Relaxed point defects in ZnMoN2 (P63mc)

Each is one defect in a periodic cell, named by the atoms that it adds and removes. Nearby atoms may have rearranged, and its site needn't be the most stable one. Unless it was free, the lattice is the bulk crystal's, which may come from another functional.

One interstitial H atom (HMo24N48Zn24, charge +1), loosely relaxed in r2SCAN:
97
Lattice="8.7458 5.0494 0 0 10.0988 0 0 0 11.409" pbc="T T T"
Zn 2.902 1.686 0
Zn 2.897 6.738 0.001
Zn 1.447 9.266 0.01
Zn 4.355 9.264 0.001
Zn 8.737 11.782 0.002
N 1.432 0.851 1.292
N 2.901 3.375 1.279
N 5.813 3.373 1.281
N 1.436 5.902 1.287
N 4.347 5.905 1.284
N 7.256 5.902 1.263
N 2.882 8.431 1.3
N 5.803 8.427 1.286
N 8.716 8.427 1.266
N 7.272 10.948 1.286
N 4.357 10.95 1.285
N 8.733 13.48 1.297
Mo 2.917 1.704 2.607
Mo 1.44 4.218 2.607
Mo 4.356 4.223 2.613
Mo 7.264 4.217 2.61
Mo 2.891 6.741 2.62
Mo 5.804 6.74 2.611
Mo 8.682 6.748 2.564
Mo 1.426 9.259 2.63
Mo 4.347 9.272 2.619
Mo 7.264 9.266 2.616
Mo 5.818 11.791 2.616
Mo 8.724 11.791 2.621
N 2.901 3.376 3.823
N 5.814 3.376 3.825
N 1.436 5.892 3.829
N 4.352 5.902 3.826
N 7.266 5.902 3.812
N 2.887 8.429 3.833
N 5.808 8.423 3.825
N 8.735 8.409 3.83
N 7.272 10.944 3.829
N 4.363 10.956 3.825
N 8.722 13.477 3.835
N 1.469 0.917 3.92
H 0.951 1.801 4.225
Zn 2.917 3.364 5.708
Zn 5.829 3.367 5.705
Zn 1.453 5.882 5.709
Zn 4.376 5.877 5.705
Zn 7.3 5.893 5.701
Zn 2.94 8.361 5.712
Zn 5.824 8.407 5.705
Zn 8.722 8.433 5.727
Zn 4.4 10.936 5.706
Zn 7.283 10.939 5.708
Zn 8.722 13.439 5.715
Zn 1.551 10.804 5.814
N 0.003 1.666 6.984
N 1.454 4.199 6.984
N 4.369 4.198 6.983
N 2.912 6.722 6.991
N 5.826 6.723 6.979
N 1.457 9.219 7.012
N 4.365 9.248 6.986
N 7.281 9.249 6.983
N 2.925 11.772 6.998
N 5.829 11.773 6.987
N 8.741 11.771 6.991
N 7.286 14.299 6.984
Mo 2.913 3.359 8.322
Mo 1.455 5.875 8.324
Mo 4.367 5.877 8.319
Mo 7.286 5.884 8.315
Mo 2.914 8.402 8.332
Mo 5.828 8.405 8.318
Mo 8.744 8.405 8.319
Mo 1.457 10.93 8.344
Mo 4.372 10.929 8.326
Mo 7.286 10.926 8.322
Mo 5.828 13.455 8.319
Mo 8.74 13.45 8.331
N 1.456 4.193 9.531
N 4.372 4.196 9.53
N 2.914 6.717 9.535
N 5.827 6.72 9.523
N 8.741 6.723 9.525
N 1.454 9.242 9.546
N 4.375 9.243 9.536
N 7.286 9.243 9.529
N 2.918 11.776 9.539
N 5.832 11.772 9.531
N 8.743 11.767 9.536
N 7.284 14.298 9.529
Zn 1.446 4.216 11.403
Zn 4.363 4.215 11.405
Zn 7.272 4.208 11.401
Zn 5.802 6.745 11.396
Zn 8.736 6.739 11.386
Zn 7.264 9.267 11.402
Zn 5.822 11.788 11.405

One interstitial H atom (HMo24N48Zn24, charge -1), loosely relaxed in r2SCAN:
97
Lattice="8.7458 5.0494 0 0 10.0988 0 0 0 11.409" pbc="T T T"
Zn -0.001 1.681 -0.001
Zn 7.289 4.21 -0.001
Zn 1.454 9.259 0
N 1.458 0.845 1.259
N 2.917 3.375 1.267
N 5.827 3.367 1.275
N 1.455 5.885 1.268
N 4.361 5.894 1.267
N 7.28 5.895 1.257
N 2.912 8.417 1.276
N 5.82 8.423 1.267
N 8.742 8.417 1.275
N 4.375 10.944 1.268
N 7.281 10.933 1.266
N 8.741 13.462 1.26
Mo 2.922 1.692 2.588
Mo 1.457 4.204 2.609
Mo 4.374 4.214 2.609
Mo 7.285 4.211 2.603
Mo 2.907 6.733 2.609
Mo 5.817 6.74 2.584
Mo 8.745 6.733 2.601
Mo 1.456 9.257 2.6
Mo 4.367 9.262 2.61
Mo 7.282 9.252 2.609
Mo 5.833 11.782 2.61
Mo 8.741 11.769 2.587
N 1.498 0.865 3.777
N 2.921 3.366 3.819
N 5.834 3.368 3.826
N 1.451 5.886 3.818
N 4.371 5.899 3.819
N 7.247 5.917 3.775
N 2.908 8.419 3.828
N 5.822 8.412 3.82
N 8.743 8.41 3.826
N 4.372 10.947 3.819
N 7.291 10.934 3.819
N 8.744 13.417 3.775
H 8.744 5.048 5.319
Zn 2.91 3.359 5.699
Zn 5.846 3.375 5.71
Zn 1.455 5.898 5.698
Zn 4.382 5.888 5.699
Zn 7.323 5.87 5.678
Zn 2.904 8.421 5.712
Zn 5.837 8.407 5.699
Zn 8.744 8.396 5.71
Zn 0.004 8.456 5.679
Zn 1.421 10.913 5.68
Zn 4.363 10.938 5.699
Zn 7.289 10.947 5.699
N 0.001 1.74 7.05
N 2.908 1.679 6.976
N 1.456 4.21 6.982
N 4.374 4.205 6.982
N 0 6.744 6.974
N 2.918 6.733 6.982
N 5.84 6.726 6.977
N 1.507 9.229 7.049
N 4.374 9.254 6.982
N 7.291 9.259 6.982
N 5.827 11.782 6.982
N 7.24 4.181 7.051
Mo 0.001 3.377 8.337
Mo 2.917 3.366 8.314
Mo 1.459 5.892 8.313
Mo 4.375 5.887 8.314
Mo 7.291 5.892 8.322
Mo 0.001 8.416 8.321
Mo 2.924 8.41 8.34
Mo 5.836 8.414 8.314
Mo 1.46 10.939 8.321
Mo 4.373 10.937 8.314
Mo 7.29 10.942 8.314
Mo 5.824 13.458 8.338
N 0.005 1.686 9.541
N 1.469 4.214 9.533
N 4.367 4.209 9.534
N 0.003 6.728 9.524
N 2.92 6.72 9.533
N 5.831 6.732 9.524
N 1.463 9.254 9.543
N 4.386 9.257 9.533
N 7.284 9.263 9.533
N 2.921 11.783 9.524
N 5.831 11.768 9.533
N 7.288 14.303 9.542
Zn 2.918 1.687 11.395
Zn 1.458 4.21 11.406
Zn 4.37 4.208 11.406
Zn 2.914 6.731 11.406
Zn 5.826 6.735 11.394
Zn 4.373 9.258 11.406
Zn 7.285 9.26 11.405
Zn 5.828 11.78 11.406
Zn 8.743 11.778 11.395

Li in place of one Zn atom (LiMo46N92Zn45, charge -1), relaxed in r2SCAN:
184
Lattice="11.6611 5.0494 0 -2.9153 5.0494 -11.409 -4.3729 12.6235 0" pbc="T T T"
Li -2.918 6.743 -11.383
Zn -0.066 6.72 -11.407
Zn -4.339 9.214 -11.406
Zn -1.502 9.216 -11.407
Zn 5.884 11.768 -11.406
Zn -5.851 16.885 -11.407
Zn 2.937 21.941 -11.407
N -1.467 5.896 -10.113
N -2.916 8.406 -10.112
N -0.009 8.412 -10.126
N 2.911 8.414 -10.13
N 5.827 8.417 -10.128
N -4.37 10.94 -10.129
N -1.461 10.94 -10.129
N 1.456 10.937 -10.131
N 4.374 10.937 -10.129
N 7.294 10.944 -10.113
N -2.916 13.467 -10.132
N 0.001 13.464 -10.132
N 2.917 13.464 -10.13
N 5.835 13.462 -10.126
N -4.373 15.994 -10.129
N -1.458 15.99 -10.132
N 1.458 15.99 -10.131
N 4.374 15.989 -10.13
N -2.918 18.511 -10.129
N -0.002 18.515 -10.131
N 2.915 18.516 -10.13
N 5.83 18.517 -10.13
N 4.372 21.046 -10.126
Mo -2.918 6.732 -8.821
Mo -0.003 6.727 -8.793
Mo 2.912 6.73 -8.795
Mo -1.465 9.258 -8.793
Mo 1.453 9.254 -8.796
Mo 4.369 9.255 -8.795
Mo 7.282 9.261 -8.794
Mo -2.916 11.783 -8.795
Mo -0.002 11.78 -8.796
Mo 2.915 11.779 -8.796
Mo 5.831 11.775 -8.794
Mo -4.374 14.309 -8.795
Mo -1.458 14.307 -8.797
Mo 1.457 14.306 -8.797
Mo 4.374 14.305 -8.795
Mo 7.293 14.307 -8.793
Mo -5.828 16.835 -8.793
Mo -2.915 16.831 -8.794
Mo -0.001 16.831 -8.796
Mo 2.915 16.831 -8.796
Mo 5.831 16.832 -8.795
Mo 1.456 19.356 -8.795
Mo 4.372 19.359 -8.795
N -1.462 5.892 -7.586
N 1.457 5.889 -7.582
N -2.918 8.415 -7.586
N -0.006 8.416 -7.586
N 2.91 8.414 -7.586
N 5.823 8.415 -7.584
N 8.742 8.418 -7.586
N -4.374 10.946 -7.583
N -1.461 10.945 -7.584
N 1.455 10.94 -7.587
N 4.367 10.937 -7.585
N 7.285 10.941 -7.587
N -2.916 13.468 -7.586
N -0.001 13.466 -7.587
N 2.913 13.465 -7.587
N 5.829 13.465 -7.586
N -4.372 15.991 -7.583
N -1.458 15.99 -7.585
N 1.456 15.991 -7.586
N 4.371 15.991 -7.585
N -0.003 18.514 -7.586
N 2.913 18.515 -7.585
N 5.828 18.516 -7.585
Zn -0.002 3.37 -5.705
Zn -1.459 5.891 -5.709
Zn 1.456 5.889 -5.704
Zn 4.371 5.891 -5.707
Zn -2.918 8.413 -5.71
Zn -0.002 8.415 -5.708
Zn 2.916 8.415 -5.708
Zn 5.832 8.415 -5.707
Zn 8.746 8.415 -5.707
Zn -4.373 10.942 -5.704
Zn -1.462 10.941 -5.706
Zn 1.454 10.939 -5.709
Zn 4.372 10.94 -5.708
Zn 7.292 10.941 -5.711
Zn -2.91 13.464 -5.707
Zn -0.001 13.468 -5.707
Zn 2.914 13.467 -5.709
Zn 5.828 13.466 -5.709
Zn -1.46 15.991 -5.705
Zn 1.46 15.993 -5.708
Zn 4.377 15.994 -5.706
Zn 2.917 18.516 -5.706
Zn 5.829 18.514 -5.706
N -1.459 4.207 -4.423
N 1.459 4.207 -4.422
N 0 6.734 -4.424
N 2.916 6.733 -4.424
N 5.832 6.733 -4.425
N 8.748 6.735 -4.424
N -1.458 9.257 -4.425
N 1.459 9.257 -4.425
N 4.374 9.258 -4.424
N 7.289 9.259 -4.424
N -2.916 11.782 -4.423
N 0.001 11.783 -4.425
N 2.916 11.783 -4.426
N 5.831 11.782 -4.425
N 8.746 11.782 -4.422
N -4.371 14.306 -4.439
N -1.456 14.309 -4.424
N 1.459 14.309 -4.426
N 4.374 14.308 -4.425
N 7.288 14.306 -4.424
N 0.002 16.833 -4.425
N 2.917 16.832 -4.425
N 5.834 16.832 -4.423
Mo 0 3.353 -3.088
Mo 2.917 3.368 -3.088
Mo -1.457 5.89 -3.089
Mo 1.457 5.891 -3.089
Mo 4.374 5.892 -3.09
Mo 7.29 5.892 -3.089
Mo -2.916 8.417 -3.09
Mo 0 8.417 -3.091
Mo 2.915 8.416 -3.091
Mo 5.831 8.417 -3.091
Mo 8.746 8.417 -3.088
Mo -1.458 10.943 -3.09
Mo 1.458 10.941 -3.092
Mo 4.373 10.941 -3.091
Mo 7.288 10.941 -3.091
Mo -2.926 13.473 -3.088
Mo -0.002 13.466 -3.09
Mo 2.915 13.467 -3.091
Mo 5.83 13.466 -3.091
Mo 1.458 15.991 -3.091
Mo 4.373 15.992 -3.089
Mo 7.288 15.99 -3.087
Mo 5.843 18.523 -3.088
N 0.001 1.682 -1.892
N -1.459 4.206 -1.877
N 1.459 4.206 -1.877
N 4.375 4.21 -1.88
N 7.287 4.208 -1.88
N 0 6.734 -1.88
N 2.916 6.733 -1.88
N 5.831 6.733 -1.88
N 8.747 6.735 -1.877
N -1.458 9.258 -1.88
N 1.458 9.258 -1.881
N 4.373 9.258 -1.881
N 7.286 9.259 -1.88
N -2.918 11.781 -1.877
N 0.002 11.782 -1.881
N 2.916 11.782 -1.881
N 5.83 11.782 -1.88
N 8.746 11.782 -1.879
N -1.458 14.309 -1.878
N 1.458 14.307 -1.881
N 4.372 14.306 -1.88
N 7.287 14.304 -1.879
N 5.832 16.831 -1.877
Zn 4.354 4.195 -0.001
Zn 7.293 4.21 -0.002
Zn 0.001 6.728 -0.002
Zn 2.911 6.721 -0.003
Zn 5.839 6.727 -0.002
Zn 7.303 9.249 -0.002
Zn -1.464 9.269 -0.002
Zn 1.458 9.258 -0.004
Zn 4.377 9.256 -0.004
Zn -0.009 11.789 -0.003
Zn 2.913 11.786 -0.003
Zn 5.834 11.785 -0.002
Zn 8.755 11.778 -0.001
Zn 1.444 14.307 -0.002
Zn 4.375 14.319 -0.002
Zn 7.287 14.325 -0.001

One Zn vacancy (Mo24N48Zn23), relaxed in r2SCAN:
95
Lattice="-8.7456 -5.0493 0 8.7456 -5.0493 0 0 0 11.4091" pbc="T T T"
Zn -4.374 -5.89 0.004
Zn 4.374 -5.89 0.004
Zn -2.915 -3.366 0.006
Zn 0 -3.367 0.004
Zn 2.915 -3.366 0.006
N -5.828 -6.731 1.289
N -2.904 -6.739 1.283
N 0 -6.713 1.33
N 2.904 -6.739 1.283
N 5.828 -6.731 1.289
N -7.271 -4.217 1.33
N -4.373 -4.211 1.289
N -1.455 -4.207 1.289
N 1.455 -4.207 1.289
N 4.373 -4.211 1.289
N 7.271 -4.217 1.33
N 0 -1.67 1.283
Mo 0 -8.415 2.546
Mo -7.278 -5.889 2.614
Mo -4.366 -5.895 2.612
Mo -1.451 -5.883 2.614
Mo 1.451 -5.883 2.614
Mo 4.366 -5.895 2.612
Mo 7.278 -5.889 2.614
Mo -5.827 -3.376 2.614
Mo -2.915 -3.366 2.613
Mo 0 -3.358 2.612
Mo 2.915 -3.366 2.613
Mo 5.827 -3.376 2.614
N -1.453 -9.254 3.809
N 1.453 -9.254 3.809
N -5.824 -6.733 3.824
N -2.912 -6.734 3.82
N 0 -6.737 3.809
N 2.912 -6.734 3.82
N 5.824 -6.733 3.824
N -4.369 -4.213 3.824
N -1.455 -4.202 3.824
N 1.455 -4.202 3.824
N 4.369 -4.213 3.824
N 0 -1.679 3.82
Zn -1.456 -9.256 5.686
Zn 1.456 -9.256 5.686
Zn -2.913 -6.734 5.699
Zn 0 -6.734 5.686
Zn 2.913 -6.734 5.699
Zn -4.375 -4.207 5.703
Zn -1.457 -4.21 5.703
Zn 1.457 -4.21 5.703
Zn 4.375 -4.207 5.703
Zn -2.914 -1.681 5.703
Zn 0 -1.68 5.699
Zn 2.914 -1.681 5.703
N -2.914 -8.414 6.99
N 0 -8.415 6.952
N 2.914 -8.414 6.99
N -4.376 -5.889 6.996
N -1.459 -5.892 6.99
N 1.459 -5.892 6.99
N 4.376 -5.889 6.996
N -2.915 -3.366 6.998
N 0 -3.369 6.996
N 2.915 -3.366 6.998
N -1.456 -0.842 6.99
N 1.456 -0.842 6.99
Mo -1.439 -9.246 8.315
Mo 1.439 -9.246 8.315
Mo 0 -6.754 8.315
Mo -2.918 -6.731 8.322
Mo 2.918 -6.731 8.322
Mo -4.374 -4.206 8.325
Mo -1.459 -4.21 8.325
Mo 1.459 -4.21 8.325
Mo 4.374 -4.206 8.325
Mo -2.913 -1.683 8.325
Mo 0 -1.687 8.322
Mo 2.913 -1.683 8.325
N -2.912 -8.412 9.527
N 0 -8.415 9.475
N 2.912 -8.412 9.527
N -4.377 -5.889 9.53
N -1.459 -5.896 9.527
N 1.459 -5.896 9.527
N 4.377 -5.889 9.53
N -2.915 -3.366 9.532
N 0 -3.37 9.53
N 2.915 -3.366 9.532
N -1.453 -0.84 9.527
N 1.453 -0.84 9.527
Zn -2.757 -8.425 11.402
Zn 2.757 -8.425 11.402
Zn -1.37 -6.023 11.402
Zn 1.37 -6.023 11.402
Zn -7.359 -5.749 11.402
Zn 7.359 -5.749 11.402

One interstitial He atom (HeMo18N36Zn18), relaxed in r2SCAN with the lattice free:
73
Lattice="4.3811 7.5882 0 4.3811 -7.5882 0 0 0 -11.4177" pbc="T T T"
Zn 4.381 -5.704 -11.384
Zn 2.903 -3.383 -11.386
Zn 5.859 -3.383 -11.386
Zn 1.632 -0.942 -11.384
Zn 7.13 -0.942 -11.384
Zn 4.381 -0.823 -11.386
Zn 2.908 1.679 -11.382
Zn 5.855 1.679 -11.382
Zn 4.381 4.231 -11.382
N 4.381 -4.193 -10.074
N 2.94 -1.698 -10.074
N 5.822 -1.698 -10.074
N 1.472 0.85 -10.102
N 4.381 0.839 -10.096
N 7.29 0.85 -10.102
N 2.917 3.375 -10.096
N 5.845 3.375 -10.096
N 4.381 5.888 -10.102
Mo 4.381 -5.908 -8.769
Mo 2.919 -3.373 -8.752
Mo 5.843 -3.373 -8.752
Mo 1.456 -0.84 -8.769
Mo 4.381 -0.841 -8.752
Mo 7.307 -0.84 -8.769
Mo 2.918 1.685 -8.763
Mo 5.844 1.685 -8.763
Mo 4.381 4.219 -8.763
N 1.456 0.841 -7.555
N 4.381 0.842 -7.551
N 7.306 0.841 -7.555
N 2.92 3.373 -7.551
N 5.842 3.373 -7.551
N 4.381 5.907 -7.555
N 4.381 -4.222 -7.549
N 2.915 -1.683 -7.549
N 5.847 -1.683 -7.549
Zn 4.381 -4.219 -5.676
Zn 2.918 -1.685 -5.676
Zn 5.844 -1.685 -5.676
Zn 1.458 0.842 -5.675
Zn 4.381 0.845 -5.675
Zn 7.304 0.842 -5.675
Zn 2.922 3.372 -5.675
Zn 5.84 3.372 -5.675
Zn 4.381 5.905 -5.675
N 4.381 -5.906 -4.388
N 2.917 -3.374 -4.4
N 5.845 -3.374 -4.4
N 1.457 -0.841 -4.388
N 4.381 -0.839 -4.4
N 7.305 -0.841 -4.388
N 2.919 1.685 -4.388
N 5.843 1.685 -4.388
N 4.381 4.218 -4.388
Mo 4.381 -4.212 -3.07
Mo 2.924 -1.688 -3.07
Mo 5.838 -1.688 -3.07
Mo 1.462 0.844 -3.05
Mo 4.381 0.844 -3.058
Mo 7.3 0.844 -3.05
Mo 2.921 3.372 -3.058
Mo 5.841 3.372 -3.058
Mo 4.381 5.9 -3.05
N 4.381 -5.865 -1.851
N 2.926 -3.37 -1.851
N 5.836 -3.37 -1.851
N 1.493 -0.862 -1.851
N 7.269 -0.862 -1.851
N 4.381 -0.849 -1.851
N 2.924 1.688 -1.845
N 5.839 1.688 -1.845
N 4.381 4.212 -1.845
He 0 0 -0.519

One interstitial Be atom (BeMo18N36Zn18), relaxed in r2SCAN with the lattice free:
73
Lattice="4.3664 7.5628 0 4.3664 -7.5628 0 -0.0001 0 -11.5402" pbc="T T T"
Zn 4.368 -5.821 -11.474
Zn 1.511 -0.873 -11.473
Zn 7.225 -0.873 -11.474
N 4.368 0.841 -10.251
N 2.914 3.359 -10.25
N 5.822 3.359 -10.251
N 4.368 -4.198 -10.242
N 2.917 -1.684 -10.242
N 5.819 -1.684 -10.242
N 1.467 0.845 -10.224
N 7.269 0.845 -10.224
N 4.368 5.87 -10.224
Mo 4.368 -5.883 -8.887
Mo 2.91 -3.364 -8.902
Mo 5.826 -3.364 -8.902
Mo 1.457 -0.841 -8.887
Mo 4.368 -0.838 -8.902
Mo 7.279 -0.841 -8.887
Mo 2.915 1.681 -8.902
Mo 5.82 1.681 -8.902
Mo 4.368 4.197 -8.902
N 4.368 -4.198 -7.682
N 2.916 -1.684 -7.682
N 5.819 -1.684 -7.682
N 1.46 0.841 -7.687
N 4.368 0.838 -7.686
N 7.276 0.841 -7.687
N 2.911 3.361 -7.686
N 5.825 3.361 -7.686
N 4.368 5.877 -7.687
Zn 4.368 -4.194 -5.793
Zn 2.92 -1.686 -5.793
Zn 5.816 -1.686 -5.793
Zn 1.45 0.835 -5.815
Zn 4.368 0.829 -5.801
Zn 7.286 0.835 -5.815
Zn 2.904 3.365 -5.801
Zn 5.832 3.365 -5.801
Zn 4.368 5.889 -5.815
N 4.368 -5.869 -4.499
N 2.927 -3.354 -4.455
N 5.808 -3.354 -4.455
N 4.368 -0.859 -4.455
N 1.469 -0.849 -4.499
N 7.267 -0.849 -4.499
N 2.92 1.684 -4.499
N 5.815 1.684 -4.499
N 4.368 4.191 -4.499
Mo 1.489 0.857 -3.192
Mo 7.247 0.857 -3.192
Mo 4.368 5.845 -3.192
Mo 4.368 -4.201 -3.119
Mo 2.913 -1.682 -3.119
Mo 5.822 -1.682 -3.119
Mo 4.368 0.839 -3.144
Mo 2.912 3.36 -3.144
Mo 5.824 3.36 -3.144
N 4.368 -5.944 -1.885
N 2.912 -3.363 -1.908
N 5.824 -3.363 -1.908
N 1.405 -0.811 -1.885
N 4.368 -0.841 -1.908
N 7.331 -0.811 -1.885
N 2.913 1.68 -1.933
N 5.823 1.68 -1.933
N 4.368 4.2 -1.933
Be 0.002 -0.001 -1.507
Zn 2.898 -3.371 -0.008
Zn 5.838 -3.371 -0.008
Zn 4.368 -0.825 -0.008
Zn 2.911 1.679 -0.02
Zn 5.824 1.679 -0.02
Zn 4.368 4.202 -0.02

One interstitial Na atom (Mo18N36NaZn18), relaxed in r2SCAN with the lattice free:
73
Lattice="-4.3888 -7.6076 0.0402 -8.7828 0.0029 0.0402 0.0529 0.0305 -11.4817" pbc="T T T"
Zn -7.276 -5.903 -11.401
Zn -4.355 -5.895 -11.44
Zn -8.748 -3.353 -11.401
Zn -5.826 -3.366 -11.407
Zn -2.885 -3.355 -11.438
Zn -7.281 -0.827 -11.44
Zn -4.346 -0.824 -11.438
Zn -1.435 -0.83 -11.44
N -11.665 -6.737 -10.149
N -8.727 -6.744 -10.116
N -5.816 -6.74 -10.099
N -10.202 -4.189 -10.116
N -7.278 -4.204 -10.093
N -4.359 -4.2 -10.124
N -8.743 -1.67 -10.099
N -5.815 -1.678 -10.124
N -2.887 -1.669 -10.131
Mo -10.182 -5.88 -8.849
Mo -7.271 -5.89 -8.765
Mo -4.345 -5.88 -8.812
Mo -8.735 -3.355 -8.765
Mo -5.81 -3.357 -8.77
Mo -2.891 -3.357 -8.801
Mo -7.263 -0.826 -8.812
Mo -4.351 -0.828 -8.801
Mo -1.417 -0.82 -8.797
N -11.615 -6.708 -7.653
N -4.336 -4.206 -7.568
N -5.809 -1.655 -7.568
N -2.887 -1.669 -7.593
N -8.748 -6.739 -7.541
N -5.789 -6.729 -7.539
N -10.208 -4.21 -7.541
N -7.275 -4.202 -7.548
N -8.72 -1.652 -7.539
Zn -10.588 -6.115 -6.211
Na -12.71 -7.34 -5.975
Zn -8.499 -7.016 -5.653
Zn -6.078 -6.58 -5.654
Zn -4.396 -4.284 -5.663
Zn -7.3 -4.217 -5.651
Zn -10.324 -3.855 -5.653
Zn -8.735 -1.977 -5.654
Zn -5.906 -1.668 -5.663
Zn -2.872 -1.66 -5.692
N -5.89 -3.403 -4.362
N -2.961 -3.378 -4.369
N -4.405 -0.879 -4.369
N -1.478 -0.855 -4.395
N -10.292 -5.944 -4.323
N -7.368 -5.92 -4.319
N -4.468 -5.899 -4.345
N -8.809 -3.424 -4.319
N -7.341 -0.923 -4.345
Mo -11.754 -6.788 -3.061
Mo -8.822 -6.779 -3.012
Mo -5.881 -6.774 -3.014
Mo -10.28 -4.253 -3.012
Mo -7.346 -4.244 -2.998
Mo -4.43 -4.243 -3.03
Mo -8.805 -1.71 -3.014
Mo -5.888 -1.718 -3.03
Mo -2.945 -1.702 -3.04
N -10.29 -5.943 -1.83
N -7.348 -5.93 -1.797
N -4.411 -5.934 -1.833
N -8.807 -3.401 -1.797
N -5.883 -3.399 -1.805
N -2.948 -3.401 -1.835
N -7.342 -0.856 -1.833
N -4.418 -0.855 -1.835
N -1.476 -0.854 -1.841
Zn -10.271 -5.932 0.036

One interstitial F atom (FMo18N36Zn18), relaxed in r2SCAN with the lattice free:
73
Lattice="4.3887 7.6014 0 4.3887 -7.6014 0 0 0 -11.4591" pbc="T T T"
N 4.39 -4.218 -10.163
N 2.933 -1.694 -10.163
N 5.848 -1.694 -10.163
N 1.466 0.844 -10.198
N 4.39 0.835 -10.2
N 7.315 0.844 -10.198
N 2.92 3.382 -10.2
N 5.861 3.382 -10.2
N 4.39 5.91 -10.198
Mo 4.39 -5.909 -8.853
Mo 1.468 -0.848 -8.853
Mo 7.312 -0.848 -8.853
Mo 2.937 1.693 -8.885
Mo 5.844 1.693 -8.885
Mo 4.39 4.211 -8.885
Mo 2.929 -3.378 -8.836
Mo 5.851 -3.378 -8.836
Mo 4.39 -0.848 -8.836
N 1.532 0.882 -7.7
N 4.39 0.855 -7.651
N 7.249 0.882 -7.7
N 2.938 3.371 -7.651
N 5.843 3.371 -7.651
N 4.39 5.833 -7.7
N 4.39 -4.23 -7.617
N 2.922 -1.687 -7.617
N 5.858 -1.687 -7.617
F 0.002 -0.001 -6.066
Zn 4.39 0.816 -5.752
Zn 1.627 0.937 -5.781
Zn 7.154 0.937 -5.781
Zn 2.904 3.391 -5.752
Zn 5.877 3.391 -5.752
Zn 4.39 5.723 -5.781
Zn 4.39 -4.266 -5.715
Zn 2.891 -1.669 -5.715
Zn 5.89 -1.669 -5.715
N 2.928 -3.379 -4.423
N 5.852 -3.379 -4.423
N 4.39 -0.847 -4.423
N 2.933 1.691 -4.436
N 5.847 1.691 -4.436
N 4.39 4.215 -4.436
N 4.39 -5.84 -4.343
N 1.528 -0.882 -4.343
N 7.253 -0.882 -4.343
Mo 4.39 -4.219 -3.07
Mo 2.932 -1.693 -3.07
Mo 5.849 -1.693 -3.07
Mo 1.461 0.842 -3.102
Mo 4.39 0.846 -3.108
Mo 7.319 0.842 -3.102
Mo 2.929 3.376 -3.108
Mo 5.851 3.376 -3.108
Mo 4.39 5.915 -3.102
N 4.39 -5.916 -1.877
N 2.913 -3.388 -1.877
N 5.868 -3.388 -1.877
N 1.462 -0.844 -1.877
N 4.39 -0.829 -1.877
N 7.319 -0.844 -1.877
N 2.932 1.691 -1.905
N 5.849 1.691 -1.905
N 4.39 4.216 -1.905
Zn 4.39 -5.917 -0.005
Zn 2.927 -3.38 0
Zn 5.854 -3.38 0
Zn 1.461 -0.844 -0.005
Zn 4.39 -0.845 0
Zn 7.319 -0.844 -0.005
Zn 2.926 1.687 -0.03
Zn 5.855 1.687 -0.03
Zn 4.39 4.224 -0.03

One interstitial C atom (CMo18N36Zn18, net moment 1.2 μB), relaxed in r2SCAN with the lattice free:
73
Lattice="4.3859 7.5967 0 4.386 -7.5967 0 0 0 -11.4971" pbc="T T T"
Zn 2.915 -3.376 -11.471
Zn 5.86 -3.376 -11.471
Zn 1.462 -0.858 -11.471
Zn 7.313 -0.858 -11.471
Zn 4.387 -0.847 -11.474
Zn 2.934 1.692 -11.471
Zn 5.841 1.692 -11.471
Zn 4.387 4.217 -11.485
Zn 4.387 -5.912 -11.441
N 4.387 -4.215 -10.193
N 2.928 -1.69 -10.178
N 5.847 -1.69 -10.178
N 1.471 0.836 -10.193
N 4.387 0.837 -10.178
N 7.304 0.836 -10.193
N 2.934 3.378 -10.175
N 5.841 3.378 -10.175
N 4.387 5.895 -10.175
Mo 4.387 -5.912 -8.854
Mo 2.924 -3.375 -8.857
Mo 5.851 -3.375 -8.857
Mo 1.466 -0.851 -8.857
Mo 7.309 -0.851 -8.857
Mo 2.93 1.684 -8.857
Mo 5.845 1.684 -8.857
Mo 4.387 -0.847 -8.838
Mo 4.387 4.217 -8.834
N 4.387 -4.185 -7.696
N 1.497 0.821 -7.696
N 7.278 0.821 -7.696
N 2.922 -1.694 -7.625
N 5.853 -1.694 -7.625
N 4.387 0.845 -7.625
N 2.922 3.371 -7.625
N 5.853 3.371 -7.625
N 4.387 5.909 -7.625
Zn 4.387 -3.994 -5.816
Zn 1.662 0.726 -5.816
Zn 7.113 0.726 -5.816
Zn 2.926 -1.691 -5.717
Zn 5.849 -1.691 -5.717
Zn 4.387 0.84 -5.717
Zn 2.908 3.363 -5.723
Zn 5.867 3.363 -5.723
Zn 4.387 5.925 -5.723
N 4.387 -5.912 -5.472
N 2.945 -3.379 -4.402
N 5.83 -3.379 -4.402
N 1.474 -0.831 -4.402
N 4.387 -0.848 -4.406
N 7.301 -0.831 -4.402
N 2.917 1.668 -4.402
N 5.858 1.668 -4.402
N 4.387 4.217 -4.423
C 4.387 -5.912 -4.169
Mo 2.923 -1.693 -3.072
Mo 5.852 -1.693 -3.072
Mo 4.387 0.844 -3.072
Mo 2.929 3.375 -3.086
Mo 5.846 3.375 -3.086
Mo 4.387 5.901 -3.086
Mo 4.387 -4.187 -3.006
Mo 1.496 0.822 -3.006
Mo 7.279 0.822 -3.006
N 4.387 -0.848 -1.86
N 4.387 4.217 -1.882
N 4.387 -5.912 -1.798
N 2.89 -3.367 -1.848
N 5.885 -3.367 -1.849
N 1.457 -0.885 -1.848
N 7.318 -0.885 -1.849
N 2.954 1.709 -1.848
N 5.82 1.709 -1.848
